Relaxed point defects in In3GeCdN5 (C2221)

Each is one defect in a periodic cell, named by the atoms that it adds and removes. Nearby atoms may have rearranged, and its site needn't be the most stable one. Unless it was free, the lattice is the bulk crystal's, which may come from another functional.

One N vacancy (Cd8Ge8In24N39, charge +3), relaxed in r2SCAN:
79
Lattice="-9.951 0 0 -4.9755 0 9.9311 -2.4878 11.789 -4.9656" pbc="T T T"
In -4.988 10.545 -3.728
In -9.952 10.556 -3.72
N -13.66 11.766 -2.465
N -8.659 11.78 -2.489
N -8.863 7.114 -2.293
N -3.904 7.11 -2.31
N -11.026 9.304 -2.333
N -6.069 9.305 -2.339
Cd -9.993 3.584 -1.275
Cd -4.955 3.596 -1.274
In -7.447 5.894 -1.263
In -2.467 5.904 -1.274
Ge -4.969 8.242 -1.259
Ge -9.941 8.221 -1.23
In -12.433 10.502 -1.228
In -7.469 10.502 -1.235
N -11.022 7.099 -0.173
N -6.065 7.119 -0.176
N -8.871 9.31 -0.132
N -3.885 9.29 -0.133
N -8.755 0.002 0.002
N -6.361 2.448 0.106
N -1.405 2.497 0.145
N -8.495 4.708 0.222
N -3.566 4.661 0.153
Ge -7.691 3.291 1.009
In -4.754 6.1 1.097
In -10.019 1.212 1.229
In -4.966 1.24 1.249
Ge -2.487 3.571 1.248
Cd -12.391 8.228 1.236
Cd -7.47 8.215 1.235
In -14.929 10.556 1.224
In -9.945 10.571 1.241
In -9.979 5.903 1.257
N -3.604 2.507 2.339
N -11.377 4.683 2.312
N -8.57 2.456 2.361
N -13.617 11.77 2.457
N -8.883 7.121 2.641
N -11.029 9.315 2.624
N -6.062 9.307 2.616
N -13.836 7.117 2.687
In -7.447 1.185 3.727
In -2.491 1.209 3.733
Cd -9.994 3.602 3.728
Ge -9.963 8.246 3.736
Ge -14.925 8.257 3.721
In -12.434 10.51 3.726
In -7.467 10.509 3.714
In -12.414 5.895 3.751
Cd -4.831 3.503 3.859
In -7.611 6.091 3.946
N -11.018 7.124 4.8
N -6.02 7.117 4.802
N -13.84 9.311 4.826
N -8.853 9.302 4.827
N -8.748 0.003 4.961
N -3.789 0.003 4.968
N -11.366 2.476 5.106
N -6.377 2.517 5.058
N -8.567 4.659 5.133
N -13.481 4.707 5.177
In -9.945 1.278 6.192
In -4.982 1.271 6.212
Ge -12.424 3.556 6.225
Ge -7.462 3.567 6.2
In -14.901 5.908 6.234
In -9.982 5.909 6.229
Cd -12.446 8.2 6.21
Cd -7.463 8.234 6.251
N -13.532 2.491 7.325
N -8.534 2.479 7.289
N -11.353 4.661 7.292
N -6.39 4.688 7.25
N -6.175 0.012 7.45
In -12.455 1.147 8.621
In -7.468 1.225 8.684
N -8.745 0.002 9.926

One N vacancy (Cd8Ge8In24N39, charge +1), relaxed in r2SCAN:
79
Lattice="-9.951 0 0 -4.9755 0 9.9311 -2.4878 11.789 -4.9656" pbc="T T T"
In -9.928 10.514 -3.684
In -4.98 10.557 -3.723
N -13.606 11.782 -2.509
N -8.673 11.785 -2.493
N -8.876 7.116 -2.311
N -3.907 7.106 -2.302
N -11.051 9.294 -2.337
N -6.058 9.307 -2.343
Cd -9.96 3.623 -1.244
Cd -4.968 3.618 -1.246
In -7.46 5.896 -1.238
In -2.489 5.886 -1.238
Ge -9.947 8.216 -1.231
Ge -4.977 8.22 -1.236
In -12.442 10.501 -1.229
In -7.457 10.503 -1.237
N -11.031 7.114 -0.171
N -6.055 7.123 -0.157
N -8.865 9.31 -0.138
N -3.9 9.311 -0.132
N -3.779 0.001 0.001
N -11.247 11.783 0.012
N -6.395 2.465 0.129
N -1.383 2.465 0.138
N -8.543 4.679 0.17
N -3.559 4.666 0.18
In -9.92 1.218 1.173
In -4.972 1.278 1.239
Ge -7.479 3.559 1.231
Ge -2.477 3.556 1.244
In -9.949 5.906 1.244
In -4.979 5.892 1.245
Cd -12.441 8.189 1.245
In -14.939 10.568 1.237
Cd -7.46 8.205 1.259
In -9.942 10.562 1.251
N -8.562 2.435 2.299
N -3.567 2.475 2.34
N -11.36 4.677 2.307
N -6.398 4.657 2.3
N -11.034 9.313 2.625
N -13.864 7.126 2.659
N -8.869 7.118 2.658
N -6.072 9.354 2.664
In -7.476 1.221 3.727
In -2.471 1.227 3.709
Cd -9.949 3.591 3.702
Cd -4.97 3.605 3.72
In -12.435 5.9 3.716
In -7.466 5.879 3.72
Ge -14.945 8.223 3.73
Ge -9.939 8.234 3.721
In -12.433 10.51 3.726
In -7.435 10.572 3.786
N -11.022 7.128 4.791
N -6.06 7.11 4.792
N -13.859 9.321 4.826
N -8.849 9.326 4.829
N -3.772 0.011 4.952
N -11.353 2.481 5.1
N -6.385 2.48 5.093
N -13.511 4.685 5.134
N -8.547 4.663 5.128
In -9.948 1.29 6.204
In -4.978 1.287 6.192
Ge -12.433 3.576 6.193
Ge -7.466 3.562 6.202
In -14.927 5.898 6.206
In -9.949 5.897 6.2
Cd -12.431 8.178 6.21
Cd -7.476 8.167 6.209
N -13.533 2.495 7.3
N -8.547 2.481 7.313
N -11.363 4.678 7.273
N -6.394 4.679 7.266
N -11.163 0.005 7.459
N -6.148 0.004 7.463
In -12.421 1.271 8.647
In -7.462 1.228 8.689

One N vacancy (Cd8Ge8In24N39, charge +2, atomic moments summing to 0.6 μB), loosely relaxed in r2SCAN:
79
Lattice="-9.951 0 0 -4.9755 0 9.9311 -2.4878 11.789 -4.9656" pbc="T T T"
In -4.98 10.54 -3.717
In -9.954 10.556 -3.72
N -13.657 11.784 -2.466
N -8.658 11.779 -2.485
N -8.864 7.117 -2.297
N -3.904 7.109 -2.307
N -11.035 9.299 -2.341
N -6.06 9.292 -2.323
Cd -9.992 3.589 -1.272
Cd -4.956 3.615 -1.272
In -7.44 5.898 -1.266
In -2.502 5.899 -1.234
Ge -9.948 8.219 -1.232
Ge -4.968 8.216 -1.229
In -12.44 10.501 -1.235
In -7.464 10.499 -1.233
N -11.026 7.101 -0.173
N -6.05 7.088 -0.149
N -8.87 9.306 -0.133
N -3.887 9.298 -0.13
N -8.753 0.012 0.005
N -6.357 2.465 0.119
N -1.416 2.499 0.147
N -8.521 4.692 0.186
N -3.598 4.677 0.193
Ge -7.617 3.384 1.081
In -10.002 1.242 1.232
In -4.965 1.247 1.249
Cd -12.425 8.193 1.237
Cd -7.463 8.206 1.24
In -14.925 10.562 1.234
In -9.948 10.564 1.242
Ge -2.501 3.576 1.253
In -9.971 5.906 1.253
In -4.943 5.937 1.263
N -11.375 4.683 2.312
N -8.559 2.468 2.359
N -3.615 2.514 2.353
N -13.613 11.779 2.473
N -11.016 9.29 2.619
N -6.058 9.316 2.623
N -13.843 7.124 2.675
N -8.852 7.086 2.653
In -7.446 1.197 3.731
In -2.504 1.228 3.732
Cd -9.98 3.616 3.731
In -12.422 5.903 3.744
Ge -9.931 8.218 3.73
Ge -14.921 8.252 3.728
In -12.42 10.497 3.72
In -7.465 10.518 3.716
Cd -4.937 3.623 3.758
In -7.445 5.927 3.761
N -11.014 7.123 4.795
N -6.034 7.124 4.8
N -13.833 9.316 4.83
N -8.852 9.307 4.825
N -8.75 0.002 4.96
N -3.786 0.004 4.97
N -11.23 11.785 4.965
N -11.363 2.484 5.103
N -6.367 2.524 5.059
N -8.526 4.677 5.106
N -13.505 4.703 5.16
In -9.948 1.282 6.193
In -4.977 1.29 6.199
Ge -12.433 3.57 6.21
Ge -7.461 3.575 6.196
In -14.918 5.911 6.235
In -9.942 5.908 6.195
Cd -12.434 8.193 6.211
Cd -7.467 8.195 6.222
N -13.526 2.497 7.32
N -8.537 2.485 7.288
N -11.345 4.676 7.266
N -6.406 4.694 7.27
N -6.173 0.019 7.442
In -12.449 1.179 8.642
In -7.469 1.228 8.684

One Cd vacancy (Cd7Ge8In24N40, charge -2), loosely relaxed in r2SCAN:
79
Lattice="-9.951 0 0 -4.9755 0 9.9311 -2.4878 11.789 -4.9656" pbc="T T T"
N -6.254 11.78 -4.954
In -9.994 10.474 -3.724
In -4.929 10.477 -3.733
N -13.635 11.769 -2.488
N -8.667 11.775 -2.505
N -8.854 7.108 -2.293
N -3.955 7.109 -2.261
N -10.991 9.288 -2.314
N -6.08 9.304 -2.329
Cd -9.96 3.623 -1.253
Cd -4.956 3.631 -1.256
In -2.495 5.974 -1.3
In -12.427 10.422 -1.302
In -7.448 5.882 -1.243
Ge -9.935 8.237 -1.236
Ge -4.993 8.204 -1.229
In -7.468 10.511 -1.242
N -11 7.102 -0.174
N -6.087 7.117 -0.132
N -8.836 9.308 -0.108
N -3.914 9.318 -0.141
N -11.258 11.775 -0.016
N -6.366 2.493 0.137
N -1.395 2.475 0.134
N -8.539 4.663 0.171
N -3.54 4.691 0.158
In -9.948 1.26 1.24
In -4.971 1.27 1.24
Ge -2.484 3.568 1.227
In -9.949 5.893 1.24
In -4.974 5.891 1.239
Cd -12.432 8.191 1.198
In -14.921 10.573 1.239
In -9.947 10.566 1.238
Ge -7.458 3.568 1.251
Cd -7.465 8.19 1.278
N -8.549 2.476 2.342
N -3.576 2.494 2.342
N -11.358 4.664 2.308
N -6.404 4.691 2.322
N -8.633 11.772 2.493
N -13.81 7.116 2.609
N -11.059 9.307 2.583
N -6.032 9.318 2.617
N -8.897 7.103 2.652
In -7.467 1.2 3.713
In -2.475 1.222 3.706
Cd -9.936 3.623 3.73
Cd -4.989 3.629 3.737
In -12.449 5.882 3.722
Ge -14.901 8.206 3.704
Ge -9.963 8.238 3.714
In -12.426 10.507 3.72
In -7.455 5.971 3.777
In -7.468 10.421 3.786
N -5.992 7.109 4.733
N -11.045 7.109 4.768
N -13.816 9.304 4.806
N -8.907 9.289 4.791
N -3.775 0.018 4.958
N -16.211 11.772 4.966
N -11.358 2.49 5.094
N -6.386 2.47 5.102
N -8.536 4.683 5.14
N -13.532 4.692 5.158
In -9.949 1.28 6.187
In -4.971 1.281 6.218
Ge -12.435 3.584 6.204
Ge -7.461 3.572 6.205
In -14.977 5.987 6.201
In -9.898 5.986 6.202
Cd -12.436 8.179 6.204
N -13.514 2.491 7.314
N -8.538 2.47 7.307
N -11.34 4.692 7.252
N -6.386 4.686 7.27
N -11.143 0.02 7.454
In -12.443 1.224 8.704
In -7.449 1.201 8.692

One Cd vacancy (Cd7Ge8In24N40, charge -1, atomic moments summing to 0.7 μB), relaxed in r2SCAN:
79
Lattice="-9.951 0 0 -4.9755 0 9.9311 -2.4878 11.789 -4.9656" pbc="T T T"
N -6.249 11.78 -4.954
In -9.979 10.497 -3.734
In -4.942 10.499 -3.723
N -13.634 11.775 -2.488
N -8.67 11.775 -2.502
N -8.853 7.105 -2.298
N -10.978 9.301 -2.305
N -6.078 9.307 -2.332
N -3.968 7.097 -2.25
Cd -9.957 3.619 -1.251
Cd -4.959 3.618 -1.254
In -2.486 5.954 -1.29
In -12.434 10.441 -1.291
In -7.447 5.874 -1.247
Ge -9.927 8.217 -1.231
Ge -5 8.225 -1.223
In -7.468 10.516 -1.243
N -11.007 7.103 -0.173
N -6.077 7.115 -0.146
N -8.842 9.304 -0.119
N -3.908 9.317 -0.137
N -11.253 11.769 -0.016
N -6.367 2.495 0.141
N -1.397 2.48 0.132
N -8.534 4.667 0.171
N -3.545 4.694 0.157
In -9.949 1.272 1.24
In -4.974 1.269 1.238
Ge -2.487 3.568 1.227
In -9.95 5.886 1.238
In -4.973 5.891 1.241
Cd -12.434 8.188 1.202
In -14.927 10.58 1.238
In -9.946 10.564 1.24
Ge -7.459 3.569 1.252
Cd -7.464 8.188 1.273
N -8.548 2.48 2.345
N -3.579 2.493 2.338
N -11.361 4.666 2.306
N -6.401 4.695 2.323
N -8.638 11.771 2.494
N -13.817 7.116 2.624
N -8.892 7.104 2.649
N -11.056 9.304 2.594
N -6.039 9.317 2.616
In -7.465 1.206 3.716
In -2.48 1.23 3.708
Cd -9.939 3.619 3.729
Cd -4.987 3.618 3.733
In -12.448 5.873 3.723
Ge -14.895 8.226 3.699
Ge -9.971 8.219 3.707
In -12.425 10.516 3.722
In -7.464 5.954 3.768
In -7.46 10.444 3.772
N -5.978 7.097 4.723
N -11.043 7.104 4.773
N -13.816 9.307 4.808
N -8.92 9.303 4.78
N -3.777 0.018 4.956
N -16.212 11.778 4.967
N -11.355 2.489 5.094
N -6.384 2.471 5.103
N -8.534 4.682 5.141
N -13.532 4.688 5.155
In -9.949 1.278 6.189
In -4.971 1.282 6.217
Ge -12.436 3.576 6.204
Ge -7.459 3.568 6.206
In -14.962 5.964 6.208
In -9.91 5.963 6.196
Cd -12.435 8.18 6.204
N -13.515 2.49 7.315
N -8.54 2.471 7.304
N -11.34 4.687 7.253
N -6.386 4.685 7.269
N -11.145 0.014 7.452
In -12.438 1.231 8.701
In -7.452 1.209 8.689

One Ge vacancy (Cd8Ge7In24N40, charge -4), relaxed in r2SCAN:
79
Lattice="-9.951 0 0 -4.9755 0 9.9311 -2.4878 11.789 -4.9656" pbc="T T T"
N -6.253 11.74 -4.902
In -9.963 10.537 -3.747
In -4.963 10.539 -3.702
N -8.674 11.738 -2.548
N -13.63 11.785 -2.477
N -11.052 9.292 -2.355
N -3.919 7.106 -2.291
N -8.844 7.173 -2.305
N -6.055 9.304 -2.319
Cd -9.975 3.624 -1.279
In -2.455 5.848 -1.291
In -7.467 10.541 -1.25
Cd -4.985 3.606 -1.237
In -7.491 5.891 -1.239
Ge -9.948 8.238 -1.233
Ge -4.977 8.209 -1.233
In -12.441 10.498 -1.239
N -6.063 7.112 -0.164
N -11.024 7.156 -0.148
N -8.874 9.35 -0.141
N -3.884 9.285 -0.133
N -6.232 11.75 0.008
N -11.269 11.785 -0.017
N -1.385 2.469 0.137
N -6.406 2.482 0.173
N -8.539 4.679 0.194
N -3.557 4.705 0.183
In -9.95 1.281 1.24
In -4.975 1.278 1.242
Ge -2.474 3.567 1.211
In -9.951 5.91 1.242
In -4.976 5.894 1.241
Cd -7.481 8.195 1.229
In -14.927 10.542 1.242
In -9.952 10.62 1.241
Ge -7.476 3.567 1.271
Cd -12.421 8.195 1.252
N -8.565 2.468 2.345
N -3.543 2.483 2.309
N -11.363 4.68 2.289
N -6.394 4.704 2.3
N -13.669 11.749 2.473
N -8.634 11.784 2.498
N -13.838 7.111 2.646
N -8.877 7.156 2.63
N -11.028 9.349 2.623
N -6.067 9.283 2.615
In -7.435 1.239 3.736
In -2.507 1.228 3.728
Cd -4.964 3.606 3.719
In -12.412 5.891 3.722
Ge -14.924 8.208 3.714
Ge -9.953 8.239 3.715
In -12.434 10.541 3.732
In -7.459 10.499 3.719
Cd -9.929 3.622 3.759
In -7.495 5.85 3.772
N -6.031 7.106 4.773
N -11.057 7.173 4.787
N -13.845 9.303 4.8
N -8.85 9.294 4.837
N -6.207 2.359 4.914
N -16.22 11.784 4.959
N -11.374 2.468 5.099
N -13.482 4.704 5.135
N -8.636 4.744 5.066
In -9.927 1.316 6.235
In -4.999 1.316 6.178
Ge -12.438 3.567 6.207
In -14.945 5.871 6.23
In -9.931 5.872 6.184
Cd -7.464 8.115 6.206
Cd -12.437 8.211 6.207
N -13.503 2.469 7.314
N -11.393 4.705 7.279
N -6.293 4.743 7.343
N -8.719 2.359 7.498
In -12.417 1.228 8.684
In -7.492 1.241 8.676

One Ge vacancy (Cd8Ge7In24N40, charge -2, atomic moments summing to 1.4 μB), relaxed in r2SCAN:
79
Lattice="-9.951 0 0 -4.9755 0 9.9311 -2.4878 11.789 -4.9656" pbc="T T T"
N -6.262 11.76 -4.922
In -9.958 10.539 -3.745
In -4.968 10.541 -3.705
N -8.665 11.759 -2.526
N -11.046 9.308 -2.354
N -3.91 7.108 -2.3
N -8.865 7.161 -2.316
N -6.061 9.311 -2.328
Cd -9.952 3.657 -1.25
In -2.445 5.845 -1.306
In -7.489 5.911 -1.251
In -12.451 10.489 -1.251
Cd -5.027 3.695 -1.198
Ge -9.952 8.238 -1.239
Ge -4.975 8.212 -1.243
In -7.466 10.522 -1.245
N -11.03 7.149 -0.164
N -6.065 7.125 -0.172
N -8.875 9.343 -0.139
N -3.891 9.297 -0.137
N -8.755 0.005 -0.003
N -6.246 11.768 0.006
N -1.386 2.49 0.149
N -6.391 2.494 0.166
N -8.526 4.699 0.196
N -3.563 4.714 0.176
In -9.951 1.291 1.242
In -4.976 1.288 1.242
Ge -2.487 3.587 1.218
In -9.952 5.924 1.24
In -4.977 5.926 1.24
Cd -12.424 8.189 1.241
Cd -7.478 8.19 1.24
In -14.926 10.539 1.242
In -9.951 10.597 1.241
Ge -7.464 3.587 1.264
N -8.564 2.49 2.334
N -3.56 2.493 2.316
N -11.375 4.698 2.286
N -6.387 4.714 2.307
N -11.146 0.005 2.486
N -13.655 11.768 2.475
N -8.872 7.149 2.644
N -11.027 9.342 2.619
N -6.059 9.296 2.62
N -13.837 7.124 2.653
In -7.505 1.196 3.668
In -2.512 1.232 3.711
Cd -9.948 3.659 3.734
Cd -4.923 3.695 3.68
In -12.413 5.91 3.732
Ge -14.925 8.21 3.725
Ge -9.949 8.238 3.719
In -12.434 10.522 3.727
In -7.449 10.49 3.731
In -7.506 5.846 3.786
N -6.071 2.216 4.792
N -6.041 7.107 4.782
N -11.036 7.161 4.796
N -13.84 9.31 4.809
N -8.857 9.309 4.834
N -8.774 -0.001 4.947
N -11.388 2.487 5.08
N -13.494 4.71 5.145
N -8.595 4.663 5.093
In -9.999 1.275 6.154
Ge -12.438 3.58 6.207
In -14.978 5.858 6.243
In -9.9 5.86 6.169
Cd -7.464 8.138 6.206
Cd -12.438 8.188 6.206
In -4.926 1.275 6.259
N -13.489 2.487 7.334
N -11.383 4.711 7.269
N -6.329 4.661 7.321
N -6.152 0 7.467
N -8.855 2.217 7.621
In -12.413 1.232 8.702
In -7.422 1.197 8.746

One Ge vacancy (Cd8Ge7In24N40, charge -3, atomic moments summing to 0.7 μB), loosely relaxed in r2SCAN:
79
Lattice="-9.951 0 0 -4.9755 0 9.9311 -2.4878 11.789 -4.9656" pbc="T T T"
N -6.249 11.762 -4.928
In -9.959 10.537 -3.749
In -4.962 10.537 -3.709
N -8.655 11.742 -2.559
N -11.046 9.296 -2.359
N -3.917 7.114 -2.294
N -8.858 7.167 -2.314
N -6.056 9.309 -2.329
Cd -9.963 3.635 -1.281
In -2.441 5.885 -1.282
In -12.446 10.488 -1.256
In -7.46 10.54 -1.252
Cd -5.018 3.71 -1.207
In -7.498 5.907 -1.243
Ge -9.945 8.242 -1.236
Ge -4.979 8.215 -1.237
N -6.061 7.116 -0.167
N -11.018 7.171 -0.14
N -3.882 9.287 -0.136
N -8.864 9.351 -0.145
N -11.258 11.778 -0.031
N -6.222 11.756 0.003
N -1.376 2.482 0.141
N -6.388 2.495 0.152
N -8.532 4.687 0.191
N -3.556 4.717 0.174
In -9.939 1.284 1.246
In -4.973 1.292 1.238
Ge -2.482 3.577 1.213
In -9.946 5.914 1.239
Cd -7.479 8.19 1.233
In -14.921 10.54 1.239
In -9.947 10.604 1.234
Ge -7.465 3.578 1.261
In -4.979 5.906 1.252
Cd -12.422 8.199 1.26
N -8.55 2.474 2.334
N -3.557 2.497 2.31
N -11.366 4.686 2.281
N -6.39 4.703 2.308
N -11.144 0 2.48
N -13.647 11.77 2.472
N -8.624 11.779 2.487
N -8.867 7.144 2.643
N -6.053 9.286 2.614
N -11.02 9.35 2.623
N -13.834 7.112 2.65
In -7.43 1.227 3.709
In -2.515 1.235 3.709
Cd -9.92 3.637 3.739
Cd -4.99 3.613 3.746
In -12.414 5.887 3.727
Ge -14.922 8.203 3.718
Ge -9.947 8.236 3.713
In -12.431 10.528 3.729
In -7.446 10.489 3.719
In -7.501 5.833 3.792
N -6.031 7.098 4.779
N -11.055 7.175 4.783
N -13.844 9.307 4.797
N -8.848 9.298 4.833
N -6.234 2.338 4.94
N -11.383 2.492 5.078
N -13.495 4.707 5.143
N -8.623 4.695 5.108
In -9.987 1.269 6.134
In -4.973 1.307 6.179
Ge -12.441 3.58 6.208
In -14.974 5.852 6.249
In -9.926 5.89 6.172
Cd -7.46 8.12 6.202
Cd -12.444 8.204 6.208
N -13.498 2.476 7.313
N -11.387 4.716 7.272
N -6.331 4.713 7.357
N -8.866 2.202 7.631
In -12.423 1.234 8.686
In -7.401 1.184 8.728
N -13.728 -0.001 9.92

One Ge vacancy (Cd8Ge7In24N40, charge -1, atomic moments summing to 2.1 μB), relaxed in r2SCAN:
79
Lattice="-9.951 0 0 -4.9755 0 9.9311 -2.4878 11.789 -4.9656" pbc="T T T"
N -6.258 11.761 -4.927
In -9.957 10.542 -3.74
In -4.968 10.544 -3.708
N -13.634 11.788 -2.479
N -8.667 11.76 -2.521
N -11.044 9.299 -2.352
N -8.865 7.145 -2.314
N -3.912 7.128 -2.295
N -6.065 9.309 -2.33
In -2.497 5.89 -1.252
Cd -9.948 3.598 -1.247
Cd -5.013 3.658 -1.203
In -7.492 5.898 -1.235
Ge -9.954 8.229 -1.241
Ge -4.985 8.225 -1.232
In -12.447 10.49 -1.248
In -7.471 10.521 -1.245
N -11.029 7.135 -0.162
N -6.064 7.116 -0.172
N -8.878 9.329 -0.141
N -3.889 9.296 -0.133
N -11.259 11.777 -0.015
N -6.249 11.764 0.004
N -1.389 2.479 0.142
N -6.393 2.484 0.163
N -8.54 4.678 0.189
N -3.563 4.701 0.186
In -9.951 1.276 1.239
In -4.976 1.28 1.241
Ge -2.481 3.569 1.223
In -9.953 5.907 1.241
In -4.975 5.918 1.24
Cd -12.426 8.196 1.249
Cd -7.476 8.198 1.232
In -14.925 10.547 1.242
In -9.952 10.588 1.243
Ge -7.471 3.569 1.259
N -8.561 2.476 2.34
N -3.558 2.484 2.32
N -11.364 4.678 2.295
N -6.386 4.699 2.295
N -13.65 11.765 2.479
N -8.641 11.777 2.498
N -8.872 7.134 2.643
N -11.024 9.325 2.625
N -6.06 9.294 2.615
N -13.837 7.115 2.653
In -7.488 1.197 3.693
In -2.51 1.223 3.717
Cd -9.961 3.588 3.722
Cd -4.935 3.658 3.687
In -12.414 5.897 3.72
In -7.444 5.899 3.724
Ge -14.914 8.224 3.714
Ge -9.945 8.228 3.723
In -12.427 10.522 3.728
In -7.452 10.489 3.729
N -11.035 7.142 4.796
N -6.035 7.128 4.779
N -13.835 9.309 4.811
N -8.857 9.299 4.835
N -6.129 2.272 4.85
N -8.682 4.818 5.004
N -16.217 11.786 4.961
N -11.379 2.476 5.093
N -13.488 4.697 5.135
In -9.975 1.271 6.177
In -4.949 1.271 6.239
Ge -12.439 3.568 6.208
In -14.922 5.903 6.189
In -9.962 5.911 6.234
Cd -12.439 8.202 6.208
Cd -7.462 8.153 6.207
N -13.498 2.476 7.323
N -11.389 4.696 7.282
N -6.262 4.797 7.387
N -8.794 2.275 7.561
In -12.416 1.223 8.697
In -7.437 1.2 8.719

One In vacancy (Cd8Ge8In23N40, charge -3), loosely relaxed in r2SCAN:
79
Lattice="-9.951 0 0 -4.9755 0 9.9311 -2.4878 11.789 -4.9656" pbc="T T T"
N -11.216 11.761 -4.92
In -4.99 10.554 -3.751
In -9.935 10.551 -3.693
N -3.709 11.766 -2.526
N -8.897 7.062 -2.362
N -11.04 9.271 -2.354
N -6.052 9.311 -2.351
N -3.893 7.095 -2.293
Cd -9.957 3.568 -1.241
Cd -4.975 3.599 -1.234
In -7.469 5.925 -1.243
In -2.483 5.876 -1.229
Ge -9.909 8.22 -1.245
Ge -4.977 8.226 -1.245
In -12.411 10.51 -1.238
In -7.503 10.487 -1.2
N -11.009 7.084 -0.203
N -6.06 7.136 -0.164
N -8.826 9.24 -0.214
N -3.884 9.298 -0.142
N -3.798 0.015 -0.002
N -6.249 11.784 -0.011
N -6.384 2.482 0.123
N -1.418 2.505 0.164
N -8.539 4.69 0.157
N -3.574 4.685 0.195
In -9.951 1.272 1.238
In -4.977 1.286 1.242
Ge -7.465 3.572 1.222
In -9.952 5.907 1.242
In -4.979 5.946 1.242
Cd -12.319 8.287 1.224
In -14.928 10.547 1.246
Ge -2.488 3.576 1.262
Cd -7.582 8.287 1.263
N -8.535 2.5 2.32
N -11.364 4.691 2.327
N -6.38 4.681 2.288
N -3.569 2.483 2.358
N -6.15 0.014 2.487
N -13.653 11.785 2.494
N -13.843 7.134 2.647
N -6.07 9.297 2.63
N -8.895 7.085 2.686
N -11.078 9.242 2.702
In -7.474 1.198 3.741
In -2.457 1.209 3.723
Cd -9.942 3.572 3.723
Cd -4.977 3.599 3.716
In -12.434 5.926 3.727
In -7.47 5.876 3.711
Ge -14.925 8.224 3.728
Ge -9.994 8.219 3.729
In -12.4 10.49 3.688
In -7.495 10.515 3.719
N -8.913 0.161 4.796
N -11.006 7.064 4.848
N -6.06 7.094 4.777
N -13.851 9.309 4.835
N -8.864 9.273 4.838
N -11.364 2.5 5.111
N -6.365 2.485 5.094
N -13.512 4.678 5.121
N -8.526 4.657 5.141
In -4.986 1.25 6.215
In -9.94 1.252 6.203
Ge -7.462 3.535 6.209
Ge -12.437 3.577 6.206
In -14.943 5.868 6.184
In -9.933 5.868 6.23
Cd -12.439 8.185 6.209
Cd -7.464 8.182 6.208
N -13.511 2.5 7.3
N -8.56 2.486 7.323
N -11.365 4.679 7.293
N -6.397 4.658 7.275
N -6.02 0.158 7.613
In -12.474 1.207 8.689
In -7.448 1.199 8.672

One In vacancy (Cd8Ge8In23N40, charge -2, atomic moments summing to 0.7 μB), loosely relaxed in r2SCAN:
79
Lattice="-9.951 0 0 -4.9755 0 9.9311 -2.4878 11.789 -4.9656" pbc="T T T"
N -11.218 11.78 -4.933
In -9.938 10.564 -3.707
In -4.991 10.559 -3.738
N -13.658 11.776 -2.518
N -11.044 9.28 -2.366
N -8.88 7.078 -2.349
N -3.908 7.102 -2.298
N -6.068 9.314 -2.339
Ge -9.952 8.2 -1.266
Cd -9.956 3.582 -1.243
Cd -4.979 3.599 -1.24
In -7.468 5.907 -1.241
In -2.496 5.874 -1.236
Ge -4.983 8.23 -1.239
In -12.409 10.528 -1.237
In -7.499 10.519 -1.201
N -11.025 7.08 -0.198
N -6.067 7.132 -0.164
N -8.807 9.194 -0.228
N -3.888 9.308 -0.152
N -3.786 0.016 0
N -6.379 2.484 0.128
N -1.411 2.505 0.159
N -8.54 4.686 0.164
N -3.575 4.681 0.191
In -9.95 1.278 1.243
In -4.976 1.282 1.243
Ge -7.459 3.573 1.228
In -9.95 5.904 1.242
In -4.976 5.934 1.24
Cd -12.374 8.25 1.204
In -14.924 10.562 1.24
Ge -2.489 3.572 1.257
Cd -7.535 8.256 1.271
N -8.537 2.505 2.325
N -11.36 4.687 2.319
N -6.373 4.683 2.293
N -3.57 2.482 2.355
N -6.162 0.014 2.485
N -13.834 7.133 2.647
N -6.062 9.309 2.63
N -8.875 7.078 2.683
N -11.114 9.174 2.729
In -7.481 1.206 3.747
In -2.465 1.213 3.728
Cd -9.944 3.58 3.726
Cd -4.973 3.595 3.722
In -12.438 5.9 3.723
In -7.453 5.873 3.72
Ge -14.919 8.234 3.721
In -12.408 10.523 3.697
In -7.489 10.526 3.721
Ge -9.944 8.19 3.757
N -8.849 0.106 4.836
N -11.03 7.076 4.831
N -6.043 7.104 4.777
N -13.835 9.315 4.825
N -8.857 9.281 4.848
N -3.769 0.009 4.967
N -11.358 2.496 5.109
N -6.371 2.5 5.094
N -13.514 4.681 5.131
N -8.533 4.675 5.141
In -9.916 1.249 6.183
In -5.014 1.248 6.225
Ge -12.44 3.567 6.206
Ge -7.464 3.552 6.206
In -14.938 5.878 6.192
In -9.943 5.877 6.222
Cd -12.44 8.196 6.21
Cd -7.462 8.174 6.208
N -13.523 2.495 7.302
N -8.559 2.501 7.319
N -11.369 4.681 7.282
N -6.396 4.674 7.274
N -11.154 0.008 7.449
N -6.079 0.106 7.582
In -12.459 1.217 8.684
In -7.446 1.212 8.67
